Relaxed point defects in PbMg38O39 (I4/m)

Each is one defect in a periodic cell, named by the atoms that it adds and removes. Nearby atoms may have rearranged, and its site needn't be the most stable one. Unless it was free, the lattice is the bulk crystal's, which may come from another functional.

O in place of one Pb atom (Mg38O40, charge +1, atomic moments summing to 0.9 μB), loosely relaxed in r2SCAN:
78
Lattice="5.4095 5.4095 -6.3644 5.4095 5.4095 6.3644 5.4095 -5.4095 -6.3644" pbc="T T T"
O 10.802 -0.003 -10.44
Mg 8.31 1.678 -8.472
O 10.393 2.1 -8.467
Mg 12.486 2.502 -8.495
O 8.714 -0.426 -8.446
Mg 10.825 0.008 -8.43
Mg 7.034 -2.976 -6.373
O 6.639 -0.866 -6.372
Mg 8.715 -0.44 -6.372
O 10.813 0.012 -6.372
Mg 6.264 1.168 -6.372
O 8.301 1.666 -6.372
Mg 10.375 2.087 -6.372
O 12.514 2.544 -6.371
O 5.837 3.225 -6.37
Mg 7.877 3.79 -6.372
O 9.97 4.157 -6.372
Mg 11.927 4.543 -6.371
O 14.329 5.037 -6.372
O 15.652 5.306 -6.374
Mg 4.992 -3.363 -4.253
Mg 6.637 -0.86 -4.261
O 8.713 -0.428 -4.298
Mg 10.824 0.01 -4.314
O 6.239 1.242 -4.25
Mg 8.309 1.679 -4.271
O 10.391 2.101 -4.277
O 3.753 2.941 -4.267
O 12.099 4.583 -4.279
Mg 7.439 5.821 -4.281
O 9.584 6.241 -4.251
O 13.739 7.055 -4.262
O 7.065 -2.925 -4.249
O 4.568 -1.249 -4.24
Mg 4.159 0.831 -4.226
Mg 12.483 2.502 -4.249
Mg 5.816 3.366 -4.239
O 7.882 3.752 -4.249
Mg 9.96 4.162 -4.244
Mg 11.667 6.654 -4.246
Mg 14.172 5.002 -4.111
Mg 8.761 -0.411 -2.269
O 10.801 -0.002 -2.303
Mg 9.569 6.239 -2.154
O 2.473 -1.657 -2.129
Mg 4.55 -1.249 -2.136
O 6.688 -0.828 -2.099
Mg 2.028 0.411 -2.098
O 4.173 0.831 -2.129
Mg 6.256 1.243 -2.132
O 8.33 1.642 -2.115
Mg 10.403 2.049 -2.129
O 12.476 2.485 -2.133
Mg 3.743 2.893 -2.112
O 5.828 3.311 -2.1
Mg 7.901 3.761 -2.137
O 9.977 4.162 -2.14
Mg 12.047 4.551 -2.119
O 7.499 5.842 -2.109
O 11.649 6.652 -2.127
O 9.162 8.348 -2.114
Mg 11.225 8.774 -2.139
O 2.179 0.434 -0.008
Mg 4.177 0.832 -0.008
O 6.283 1.209 -0.007
Mg 8.304 1.789 -0.006
O 10.351 2.16 -0.009
O 3.753 2.896 -0.008
Mg 5.822 3.328 -0.006
O 7.889 3.772 -0.007
Mg 9.966 4.197 -0.009
Mg 7.491 5.83 -0.008
O 9.581 6.227 -0.007
Mg 9.186 8.213 -0.009
Mg 3.743 2.892 2.095
O 5.827 3.314 2.086
Mg 7.901 3.763 2.123
O 7.498 5.843 2.094

Mg in place of one O atom (Mg39O38Pb, charge +2), loosely relaxed in r2SCAN:
78
Lattice="5.4095 5.4095 -6.3644 5.4095 5.4095 6.3644 5.4095 -5.4095 -6.3644" pbc="T T T"
Pb 10.806 0.011 -12.519
Mg 9.856 0.634 -9.714
O 10.369 2.082 -8.554
O 8.733 -0.407 -8.546
Mg 12.481 2.494 -8.513
Mg 8.174 1.76 -8.37
Mg 11.933 4.52 -6.467
Mg 7.16 -2.851 -6.434
O 6.689 -0.803 -6.387
Mg 8.756 -0.415 -6.368
Mg 6.256 1.198 -6.359
O 8.347 1.648 -6.37
Mg 10.391 2.064 -6.37
O 12.444 2.448 -6.39
O 5.884 3.141 -6.385
Mg 7.944 3.738 -6.363
O 9.966 4.133 -6.408
O 13.876 4.882 -6.442
Mg 5.13 -2.873 -4.488
Mg 13.778 4.688 -4.499
O 7.092 -2.887 -4.292
O 4.545 -1.113 -4.268
Mg 6.72 -0.744 -4.257
O 8.743 -0.424 -4.266
Mg 8.351 1.647 -4.256
O 10.376 2.074 -4.266
Mg 12.395 2.407 -4.253
O 3.739 2.896 -4.29
O 7.901 3.755 -4.256
Mg 9.963 4.149 -4.267
O 11.936 4.521 -4.261
O 9.587 6.259 -4.256
O 13.839 6.986 -4.284
Mg 4.17 0.861 -4.244
O 6.274 1.24 -4.237
Mg 5.876 3.214 -4.213
Mg 7.613 5.854 -4.215
Mg 11.61 6.626 -4.249
Mg 4.545 -1.208 -2.15
O 6.614 -0.859 -2.182
Mg 8.723 -0.436 -2.16
Mg 2.101 0.425 -2.152
Mg 10.414 2.089 -2.158
O 12.497 2.503 -2.151
O 9.983 4.182 -2.164
Mg 9.603 6.256 -2.155
O 11.656 6.641 -2.157
O 9.157 8.32 -2.151
Mg 11.22 8.743 -2.16
O 2.484 -1.656 -2.141
O 4.177 0.851 -2.145
Mg 6.254 1.212 -2.126
O 8.346 1.638 -2.123
Mg 3.764 2.902 -2.141
O 5.884 3.24 -2.087
Mg 8.001 3.679 -2.142
Mg 12.033 4.564 -2.138
O 7.583 5.823 -2.092
Mg 5.809 5.14 -1.77
O 10.39 2.363 -0.07
Mg 9.962 4.287 -0.094
Mg 9.132 8.245 -0.079
O 2.268 0.463 -0.013
Mg 4.21 0.851 -0.025
O 6.242 1.221 0.008
Mg 8.281 1.679 -0.043
O 3.782 2.948 -0.027
O 7.884 3.752 -0.007
O 9.579 6.254 -0.022
Mg 5.84 3.237 0.068
O 5.434 5.385 0.061
Mg 7.561 5.845 0.065
Mg 3.761 2.925 2.103
O 5.859 3.283 2.11
Mg 7.886 3.793 2.108
Mg 5.401 5.393 2.087
O 7.5 5.834 2.108
O 5.422 5.405 4.074

Mg in place of one O atom (Mg39O38Pb, charge +4), loosely relaxed in r2SCAN:
78
Lattice="5.4095 5.4095 -6.3644 5.4095 5.4095 6.3644 5.4095 -5.4095 -6.3644" pbc="T T T"
Mg 9.909 0.562 -9.816
O 8.851 -0.412 -8.586
O 10.439 1.939 -8.618
Mg 12.483 2.478 -8.527
Mg 8.229 1.717 -8.4
Mg 11.94 4.525 -6.488
O 13.99 4.922 -6.464
Mg 7.167 -2.836 -6.445
O 6.684 -0.822 -6.392
Mg 6.258 1.192 -6.384
O 8.351 1.639 -6.379
O 12.45 2.459 -6.379
O 5.864 3.217 -6.413
Mg 7.968 3.71 -6.395
O 9.966 4.125 -6.425
Mg 8.755 -0.418 -6.32
Mg 10.396 2.067 -6.314
Pb 5.414 5.407 -6.112
Mg 5.085 -2.857 -4.497
Mg 13.729 4.708 -4.53
O 7.051 -2.948 -4.315
O 4.536 -1.107 -4.276
Mg 6.711 -0.752 -4.259
O 6.275 1.22 -4.26
Mg 8.347 1.638 -4.25
O 3.788 2.959 -4.315
Mg 5.898 3.128 -4.263
O 7.858 3.79 -4.293
Mg 9.956 4.146 -4.27
O 11.917 4.522 -4.273
Mg 7.702 5.872 -4.262
O 9.608 6.264 -4.274
O 13.904 6.929 -4.322
O 8.753 -0.434 -4.221
Mg 4.17 0.867 -4.248
O 10.366 2.061 -4.218
Mg 12.383 2.418 -4.233
Mg 11.605 6.628 -4.248
Mg 4.551 -1.19 -2.158
O 6.609 -0.872 -2.181
Mg 8.684 -0.443 -2.156
O 12.502 2.522 -2.151
Mg 3.774 2.923 -2.15
O 5.852 3.361 -2.184
Mg 7.947 3.72 -2.16
O 9.96 4.189 -2.161
O 7.482 5.809 -2.182
Mg 9.591 6.248 -2.155
O 11.681 6.626 -2.155
O 9.15 8.302 -2.157
O 2.515 -1.679 -2.148
Mg 2.134 0.445 -2.138
O 4.188 0.874 -2.143
Mg 6.25 1.234 -2.135
O 8.313 1.66 -2.141
Mg 10.385 2.13 -2.149
Mg 12.028 4.562 -2.141
Mg 11.236 8.697 -2.149
Mg 5.706 5.229 -1.636
Mg 8.263 1.703 -0.073
O 10.387 2.243 -0.084
Mg 9.951 4.274 -0.105
Mg 9.117 8.235 -0.096
O 2.19 0.448 -0.041
Mg 4.211 0.858 -0.039
O 6.25 1.234 -0.005
O 3.789 2.948 -0.019
O 7.88 3.763 0.001
O 9.566 6.257 -0.032
Mg 5.84 3.256 0.105
Mg 7.554 5.846 0.108
O 5.43 5.397 0.168
Mg 3.768 2.927 2.113
Mg 7.882 3.818 2.124
O 5.868 3.302 2.154
Mg 5.4 5.397 2.172
O 7.484 5.849 2.161
O 5.413 5.41 4.36

Mg in place of one O atom (Mg39O38Pb, charge -2), loosely relaxed in r2SCAN:
78
Lattice="5.4095 5.4095 -6.3644 5.4095 5.4095 6.3644 5.4095 -5.4095 -6.3644" pbc="T T T"
Pb 10.78 0.004 -11.454
Mg 9.432 0.875 -9.589
Mg 12.476 2.507 -8.521
O 8.628 -0.443 -8.426
O 10.257 2.189 -8.425
Mg 7.961 1.954 -8.21
O 5.944 2.988 -6.56
O 13.804 4.794 -6.571
Mg 7.137 -2.951 -6.468
Mg 11.923 4.495 -6.485
O 6.686 -0.825 -6.369
Mg 8.769 -0.431 -6.414
Mg 10.355 2.063 -6.409
O 12.41 2.419 -6.422
O 9.961 4.157 -6.388
Mg 6.247 1.121 -6.349
O 8.342 1.608 -6.325
Mg 7.742 3.96 -6.29
Mg 5.278 -2.907 -4.594
Mg 13.863 4.517 -4.618
O 7.226 -2.74 -4.278
O 4.555 -1.156 -4.285
Mg 6.763 -0.76 -4.256
O 8.779 -0.389 -4.288
Mg 4.141 0.793 -4.253
Mg 8.4 1.639 -4.275
O 10.418 2.042 -4.295
Mg 12.409 2.353 -4.286
Mg 9.998 4.119 -4.289
O 11.977 4.487 -4.293
O 9.639 6.277 -4.269
O 6.293 1.185 -4.243
Mg 5.94 3.105 -4.217
O 8.036 3.644 -4.221
Mg 7.706 5.929 -4.244
Mg 11.631 6.65 -4.245
O 13.488 7.265 -4.103
O 10.81 0.023 -2.298
Mg 4.512 -1.211 -2.151
O 6.583 -0.864 -2.211
O 4.234 0.847 -2.19
O 12.499 2.488 -2.189
Mg 3.771 2.9 -2.184
O 10 4.2 -2.213
Mg 12.05 4.545 -2.16
Mg 9.621 6.263 -2.158
O 11.602 6.576 -2.162
O 9.174 8.318 -2.183
O 2.433 -1.54 -2.109
Mg 8.793 -0.422 -2.126
Mg 2.031 0.439 -2.093
Mg 6.301 1.184 -2.107
O 8.366 1.609 -2.133
Mg 10.435 2.019 -2.119
O 5.935 3.188 -2.086
Mg 8.029 3.649 -2.137
O 7.631 5.835 -2.097
Mg 11.17 8.873 -2.13
Mg 5.771 5.159 -2.044
O 10.415 2.437 -0.191
O 2.407 0.562 -0.128
Mg 4.272 0.875 -0.066
O 3.825 2.958 -0.061
Mg 9.944 4.276 -0.12
O 5.457 5.37 -0.054
Mg 9.286 8.304 -0.108
O 6.266 1.219 0
Mg 8.493 1.523 0.049
Mg 5.893 3.268 0.005
O 7.906 3.765 -0.032
Mg 7.526 5.841 -0.007
O 9.572 6.227 -0.029
Mg 3.798 2.971 2.069
O 5.791 3.353 2.083
Mg 7.86 3.789 2.094
Mg 5.412 5.395 2.063
O 7.47 5.78 2.075
O 9.029 8.097 2.063

Mg in place of one O atom (Mg39O38Pb, charge -4), loosely relaxed in r2SCAN:
78
Lattice="5.4095 5.4095 -6.3644 5.4095 5.4095 6.3644 5.4095 -5.4095 -6.3644" pbc="T T T"
O 8.537 -0.4 -8.683
O 10.269 2.253 -8.704
Mg 10.511 0.248 -8.603
Mg 8.259 1.697 -8.529
Mg 12.442 2.455 -8.495
Pb 5.412 -5.373 -6.367
Mg 7.126 -2.869 -6.355
O 6.664 -0.807 -6.361
Mg 6.233 1.215 -6.352
Mg 10.279 2.122 -6.35
O 12.673 2.653 -6.372
O 5.842 3.151 -6.357
O 9.972 4.099 -6.363
Mg 12.001 4.496 -6.378
O 13.93 4.952 -6.38
Mg 8.603 -0.285 -6.275
O 8.15 1.771 -6.34
Mg 7.9 3.72 -6.347
Mg 4.921 -3.197 -4.314
O 7.042 -2.92 -4.279
O 4.559 -1.169 -4.288
O 6.24 1.188 -4.259
O 3.802 2.956 -4.254
O 12.015 4.512 -4.255
Mg 14.071 4.937 -4.281
O 9.646 6.176 -4.276
O 13.767 6.974 -4.321
Mg 6.602 -0.869 -4.233
Mg 10.753 0.259 -4.178
Mg 4.221 0.887 -4.186
Mg 8.293 1.675 -4.18
Mg 12.489 2.489 -4.242
Mg 5.856 3.275 -4.166
O 7.877 3.758 -4.217
Mg 9.935 4.172 -4.17
Mg 7.572 5.862 -4.208
Mg 11.702 6.514 -4.23
O 8.521 -0.43 -4.115
O 10.326 2.248 -4.05
O 5.473 5.362 -4.062
O 7.788 5.993 -2.258
Mg 4.504 -1.239 -2.186
O 5.889 2.971 -2.212
Mg 9.68 6.3 -2.186
Mg 11.274 8.703 -2.196
O 2.457 -1.648 -2.114
O 6.593 -0.909 -2.127
Mg 8.686 -0.475 -2.143
Mg 2.165 0.453 -2.12
O 4.217 0.76 -2.086
Mg 6.279 1.096 -2.144
O 8.365 1.546 -2.078
Mg 10.347 2.21 -2.069
O 12.483 2.501 -2.069
O 10.015 4.239 -2.089
Mg 12.045 4.548 -2.121
O 11.669 6.611 -2.097
O 9.234 8.375 -2.128
Mg 3.848 3.014 -2.011
Mg 7.676 3.94 -1.964
Mg 5.58 5.194 -0.059
Mg 7.682 6.116 -0.062
O 2.28 0.342 0.014
Mg 4.206 0.723 0.006
O 6.248 1.07 -0.005
Mg 8.298 1.588 -0.022
O 10.488 2.339 -0.005
O 3.684 2.634 0.021
Mg 5.831 2.954 0.014
O 8.108 3.505 -0.023
Mg 9.968 4.241 -0.014
O 9.641 6.286 0.003
Mg 9.216 8.353 -0.013
Mg 7.725 3.914 1.936
Mg 3.856 3.004 2.042
O 5.91 2.99 2.213
O 7.705 5.981 2.291
O 5.455 5.37 4.045

Mg in place of one O atom (Mg39O38Pb, charge +3, atomic moments summing to 0.6 μB), loosely relaxed in r2SCAN:
78
Lattice="5.4095 5.4095 -6.3644 5.4095 5.4095 6.3644 5.4095 -5.4095 -6.3644" pbc="T T T"
Pb 10.817 0.006 -12.501
Mg 9.882 0.603 -9.758
O 8.79 -0.406 -8.563
O 10.401 2.018 -8.582
Mg 12.482 2.483 -8.517
Mg 8.2 1.741 -8.377
Mg 11.938 4.522 -6.483
O 13.926 4.901 -6.467
Mg 7.162 -2.844 -6.443
O 6.688 -0.811 -6.39
Mg 6.258 1.2 -6.374
O 8.351 1.643 -6.37
O 12.448 2.454 -6.382
O 5.874 3.179 -6.405
Mg 7.956 3.723 -6.382
O 9.967 4.128 -6.416
Mg 8.757 -0.417 -6.344
Mg 10.396 2.064 -6.344
Mg 5.103 -2.859 -4.504
Mg 13.75 4.702 -4.527
O 7.065 -2.926 -4.303
O 4.54 -1.107 -4.273
Mg 6.714 -0.747 -4.261
O 6.273 1.233 -4.251
Mg 8.347 1.642 -4.251
O 3.77 2.937 -4.301
O 7.877 3.773 -4.274
Mg 9.958 4.148 -4.27
O 11.926 4.524 -4.269
O 9.593 6.259 -4.266
Mg 11.602 6.627 -4.253
O 13.883 6.95 -4.307
O 8.748 -0.432 -4.242
Mg 4.17 0.868 -4.247
O 10.371 2.066 -4.241
Mg 12.389 2.416 -4.245
Mg 5.889 3.173 -4.227
Mg 7.656 5.859 -4.229
O 2.501 -1.667 -2.15
Mg 4.55 -1.201 -2.155
O 6.611 -0.868 -2.187
Mg 8.698 -0.441 -2.162
Mg 10.399 2.115 -2.157
O 12.5 2.514 -2.155
O 9.971 4.186 -2.166
Mg 9.597 6.25 -2.154
O 11.67 6.632 -2.162
O 9.154 8.311 -2.157
Mg 11.231 8.713 -2.154
Mg 2.125 0.438 -2.145
O 4.183 0.864 -2.146
Mg 6.252 1.222 -2.131
O 8.33 1.648 -2.132
Mg 3.77 2.915 -2.142
O 5.871 3.285 -2.114
Mg 7.972 3.699 -2.147
Mg 12.032 4.564 -2.141
O 7.544 5.817 -2.119
Mg 5.76 5.181 -1.704
Mg 8.271 1.692 -0.061
O 10.387 2.311 -0.09
Mg 9.956 4.28 -0.103
Mg 9.124 8.239 -0.09
O 2.229 0.453 -0.033
Mg 4.207 0.853 -0.034
O 6.245 1.225 0.002
O 3.782 2.946 -0.02
O 7.882 3.757 0
O 9.576 6.256 -0.025
Mg 5.838 3.245 0.088
O 5.432 5.391 0.119
Mg 7.559 5.846 0.086
Mg 3.763 2.922 2.107
O 5.865 3.294 2.137
Mg 7.885 3.809 2.112
Mg 5.399 5.395 2.144
O 7.49 5.845 2.138
O 5.418 5.406 4.233

Mg in place of one O atom (Mg39O38Pb, charge +1, atomic moments summing to 0.5 μB), loosely relaxed in r2SCAN:
78
Lattice="5.4095 5.4095 -6.3644 5.4095 5.4095 6.3644 5.4095 -5.4095 -6.3644" pbc="T T T"
Pb 10.788 0.023 -12.37
Mg 9.86 0.662 -9.77
O 8.739 -0.391 -8.535
O 10.36 2.076 -8.515
Mg 12.482 2.504 -8.512
Mg 8.182 1.749 -8.373
Mg 11.929 4.52 -6.46
O 13.842 4.897 -6.46
Mg 7.165 -2.864 -6.445
O 6.692 -0.799 -6.392
Mg 8.759 -0.411 -6.375
Mg 6.26 1.196 -6.362
O 8.35 1.648 -6.364
Mg 10.39 2.063 -6.373
O 12.441 2.443 -6.393
O 5.909 3.123 -6.401
Mg 7.932 3.744 -6.363
O 9.967 4.13 -6.4
Mg 5.227 -2.859 -4.543
Mg 13.802 4.621 -4.503
O 7.177 -2.786 -4.29
O 4.554 -1.127 -4.271
Mg 6.747 -0.732 -4.251
O 8.761 -0.397 -4.268
Mg 8.35 1.66 -4.256
O 10.379 2.078 -4.266
Mg 12.397 2.382 -4.251
O 3.662 2.788 -4.285
O 7.891 3.759 -4.254
Mg 9.957 4.153 -4.266
O 11.94 4.514 -4.26
O 9.596 6.267 -4.253
O 13.793 7.005 -4.278
Mg 4.155 0.832 -4.239
O 6.268 1.237 -4.236
Mg 5.833 3.211 -4.214
Mg 7.604 5.895 -4.214
Mg 11.636 6.626 -4.248
Mg 4.546 -1.224 -2.151
O 6.61 -0.855 -2.18
Mg 3.757 2.895 -2.152
O 9.979 4.195 -2.181
Mg 9.604 6.262 -2.157
O 11.656 6.637 -2.158
O 2.492 -1.664 -2.144
Mg 8.753 -0.423 -2.14
Mg 2.074 0.408 -2.129
O 4.175 0.838 -2.142
Mg 6.252 1.209 -2.123
O 8.334 1.646 -2.133
Mg 10.413 2.066 -2.143
O 12.495 2.501 -2.147
O 5.878 3.236 -2.08
Mg 7.991 3.685 -2.148
Mg 12.036 4.565 -2.143
O 7.576 5.826 -2.086
O 9.165 8.322 -2.144
Mg 11.225 8.767 -2.134
Mg 5.769 5.155 -1.799
O 10.358 2.397 -0.116
Mg 9.952 4.293 -0.107
Mg 9.148 8.253 -0.077
O 2.287 0.448 -0.022
Mg 4.212 0.849 -0.024
O 6.23 1.227 0.007
Mg 8.288 1.672 -0.043
O 3.786 2.951 -0.039
O 7.876 3.755 -0.014
O 9.577 6.248 -0.026
Mg 5.842 3.244 0.061
O 5.435 5.382 0.055
Mg 7.55 5.84 0.059
Mg 3.784 2.945 2.105
O 5.855 3.283 2.111
Mg 7.895 3.761 2.106
Mg 5.407 5.39 2.094
O 7.488 5.799 2.109
O 5.421 5.405 4.074

Mg in place of one O atom (Mg39O38Pb, charge -1, atomic moments summing to 0.6 μB), loosely relaxed in r2SCAN:
78
Lattice="5.4095 5.4095 -6.3644 5.4095 5.4095 6.3644 5.4095 -5.4095 -6.3644" pbc="T T T"
Pb 10.771 0.021 -11.818
Mg 9.608 0.959 -9.703
O 8.719 -0.391 -8.547
Mg 12.464 2.502 -8.51
O 10.322 2.155 -8.401
Mg 8.002 1.856 -8.272
Mg 7.189 -2.9 -6.508
O 5.909 2.985 -6.502
Mg 11.929 4.499 -6.451
O 13.817 4.806 -6.477
O 6.73 -0.802 -6.389
Mg 8.778 -0.415 -6.415
Mg 10.373 2.064 -6.382
O 12.43 2.414 -6.394
O 9.96 4.151 -6.381
Mg 6.245 1.131 -6.35
O 8.35 1.624 -6.342
Mg 7.818 3.85 -6.326
Mg 5.325 -2.846 -4.703
Mg 13.84 4.588 -4.487
O 7.22 -2.771 -4.288
O 4.564 -1.156 -4.279
O 8.777 -0.394 -4.279
Mg 8.386 1.637 -4.264
O 10.411 2.047 -4.281
Mg 12.42 2.362 -4.28
O 3.683 2.755 -4.287
Mg 5.921 3.158 -4.259
Mg 9.981 4.128 -4.275
O 11.957 4.49 -4.271
O 9.608 6.274 -4.261
Mg 6.78 -0.742 -4.239
Mg 4.149 0.801 -4.247
O 6.287 1.202 -4.232
O 8 3.667 -4.234
Mg 7.658 5.874 -4.217
Mg 11.599 6.647 -4.235
O 13.488 7.183 -4.11
O 10.82 0.008 -2.292
O 6.606 -0.862 -2.186
O 4.208 0.833 -2.167
O 12.534 2.501 -2.206
Mg 3.788 2.879 -2.182
O 9.972 4.214 -2.218
Mg 12.033 4.548 -2.158
Mg 9.596 6.268 -2.156
O 9.151 8.318 -2.159
O 2.451 -1.593 -2.105
Mg 4.532 -1.229 -2.147
Mg 8.791 -0.423 -2.088
Mg 2.036 0.418 -2.091
Mg 6.285 1.188 -2.111
O 8.356 1.617 -2.114
Mg 10.437 2.021 -2.141
O 5.904 3.209 -2.101
Mg 8 3.657 -2.143
O 7.584 5.822 -2.098
O 11.593 6.576 -2.149
Mg 11.174 8.832 -2.098
Mg 5.714 5.165 -1.983
O 10.495 2.491 -0.245
O 2.35 0.535 -0.071
O 3.813 2.964 -0.074
Mg 9.925 4.294 -0.149
Mg 9.217 8.276 -0.078
Mg 4.243 0.857 -0.042
O 6.245 1.22 0.002
Mg 8.404 1.585 0.037
Mg 5.871 3.258 0.022
O 7.9 3.732 -0.021
O 5.448 5.363 -0.023
Mg 7.516 5.824 0.011
O 9.551 6.222 -0.02
Mg 3.79 2.961 2.089
O 5.795 3.332 2.097
Mg 7.866 3.761 2.115
Mg 5.409 5.382 2.082
O 7.485 5.781 2.089

Pb in place of one O atom (Mg38O38Pb2, charge +2), loosely relaxed in r2SCAN:
78
Lattice="5.4095 5.4095 -6.3644 5.4095 5.4095 6.3644 5.4095 -5.4095 -6.3644" pbc="T T T"
Pb 10.781 0.028 -10.365
Mg 8.369 1.628 -8.499
Mg 12.449 2.482 -8.491
O 8.723 -0.433 -8.416
O 10.387 2.103 -8.414
Mg 7.127 -2.827 -6.409
O 6.648 -0.815 -6.379
Mg 6.28 1.174 -6.429
O 12.437 2.466 -6.36
O 5.859 3.125 -6.448
Mg 7.94 3.713 -6.392
O 9.961 4.176 -6.357
Mg 11.969 4.535 -6.42
O 13.936 4.919 -6.444
Mg 8.701 -0.415 -6.309
O 8.338 1.658 -6.346
Mg 10.375 2.127 -6.311
O 10.813 0.001 -6.173
Mg 5.051 -2.938 -4.341
O 7.163 -2.764 -4.282
Mg 6.689 -0.782 -4.253
Mg 4.122 0.803 -4.255
O 3.64 2.776 -4.282
Mg 5.773 2.978 -4.318
O 7.769 3.851 -4.281
Mg 9.959 4.19 -4.257
Mg 13.814 4.756 -4.334
Mg 7.794 6.046 -4.321
Mg 11.658 6.629 -4.255
O 13.873 6.961 -4.283
O 4.53 -1.141 -4.249
O 8.748 -0.389 -4.229
Mg 10.811 0.003 -4.234
O 6.272 1.164 -4.247
Mg 8.333 1.648 -4.244
O 10.351 2.119 -4.233
Mg 12.412 2.419 -4.246
O 11.949 4.527 -4.248
O 9.664 6.296 -4.248
O 10.814 0.001 -2.264
Mg 8.616 -0.452 -2.181
Mg 2.189 0.457 -2.184
Mg 10.35 2.213 -2.185
O 9.932 4.214 -2.172
O 11.692 6.612 -2.172
Mg 11.275 8.612 -2.188
O 2.493 -1.666 -2.141
Mg 4.556 -1.227 -2.103
O 6.603 -0.847 -2.149
O 4.199 0.856 -2.147
Mg 6.247 1.234 -2.102
O 8.313 1.672 -2.137
O 12.459 2.501 -2.135
Mg 3.761 2.933 -2.124
O 5.83 3.313 -2.054
Mg 7.853 3.783 -2.136
Mg 12.041 4.572 -2.114
O 7.484 5.842 -2.064
Mg 9.582 6.256 -2.118
O 9.164 8.323 -2.136
Mg 5.414 5.394 -1.636
Pb 10.812 0.001 -0.211
O 2.272 0.49 -0.079
Mg 4.239 0.878 -0.051
O 10.359 2.3 -0.087
Mg 9.934 4.25 -0.07
O 6.252 1.24 0.01
Mg 8.279 1.698 -0.028
O 3.778 2.947 0.005
O 7.877 3.757 0.019
O 9.565 6.235 -0.021
Mg 9.089 8.243 -0.046
Mg 5.84 3.282 0.059
Mg 7.515 5.832 0.055
Mg 3.796 2.991 2.119
O 5.865 3.292 2.131
Mg 7.882 3.775 2.12
O 7.467 5.806 2.133

Pb in place of one O atom (Mg38O38Pb2, charge +4), loosely relaxed in r2SCAN:
78
Lattice="5.4095 5.4095 -6.3644 5.4095 5.4095 6.3644 5.4095 -5.4095 -6.3644" pbc="T T T"
Pb 10.807 0.025 -12.586
Pb 10.503 0.215 -9.415
O 8.603 -0.427 -8.539
Mg 8.212 1.735 -8.477
O 10.334 2.211 -8.547
Mg 12.467 2.533 -8.514
Mg 11.953 4.538 -6.466
O 13.937 4.954 -6.463
Mg 7.107 -2.832 -6.429
O 6.649 -0.823 -6.396
Mg 8.738 -0.412 -6.388
Mg 6.264 1.189 -6.419
O 8.333 1.646 -6.41
Mg 10.379 2.07 -6.386
O 12.451 2.501 -6.379
O 5.859 3.18 -6.425
Mg 7.95 3.71 -6.432
O 9.961 4.153 -6.417
O 10.79 0.019 -6.261
Mg 4.918 -2.935 -4.455
Mg 13.782 4.88 -4.456
O 6.977 -2.969 -4.304
O 4.488 -1.11 -4.312
Mg 6.661 -0.793 -4.289
O 8.728 -0.447 -4.26
O 6.274 1.198 -4.28
Mg 8.348 1.579 -4.324
O 10.358 2.08 -4.25
O 3.785 3.008 -4.297
Mg 5.893 3.093 -4.331
O 7.852 3.795 -4.337
Mg 9.988 4.159 -4.333
O 11.942 4.543 -4.282
Mg 7.725 5.889 -4.328
O 9.614 6.286 -4.287
O 13.828 6.998 -4.294
Mg 10.786 0.01 -4.228
Mg 4.198 0.875 -4.223
Mg 12.389 2.503 -4.217
Mg 11.611 6.612 -4.214
Mg 8.126 3.574 -2.374
O 2.468 -1.639 -2.158
Mg 4.532 -1.176 -2.162
O 6.606 -0.847 -2.193
Mg 8.669 -0.432 -2.176
O 4.181 0.873 -2.159
Mg 6.252 1.198 -2.155
O 8.329 1.631 -2.175
Mg 10.418 2.101 -2.166
O 5.869 3.24 -2.203
O 9.975 4.192 -2.195
O 7.563 5.854 -2.198
Mg 9.595 6.278 -2.157
O 11.639 6.643 -2.161
O 9.127 8.331 -2.156
O 10.805 0.01 -2.1
Mg 2.117 0.451 -2.142
O 12.471 2.51 -2.144
Mg 3.727 2.901 -2.144
Mg 11.996 4.567 -2.138
Mg 11.221 8.711 -2.146
Mg 6.459 4.711 -1.194
O 2.228 0.469 -0.06
Mg 4.196 0.821 -0.067
Mg 8.243 1.698 -0.082
O 10.297 2.305 -0.1
O 7.763 3.831 -0.068
Mg 9.949 4.289 -0.099
Mg 9.135 8.32 -0.08
O 6.232 1.219 -0.001
O 3.742 2.931 -0.016
O 9.576 6.29 -0.017
Mg 7.65 6.059 0.25
Mg 5.688 3.083 0.253
Mg 3.711 2.94 2.139
Mg 7.848 3.831 2.133
O 5.835 3.313 2.172
O 7.478 5.888 2.173
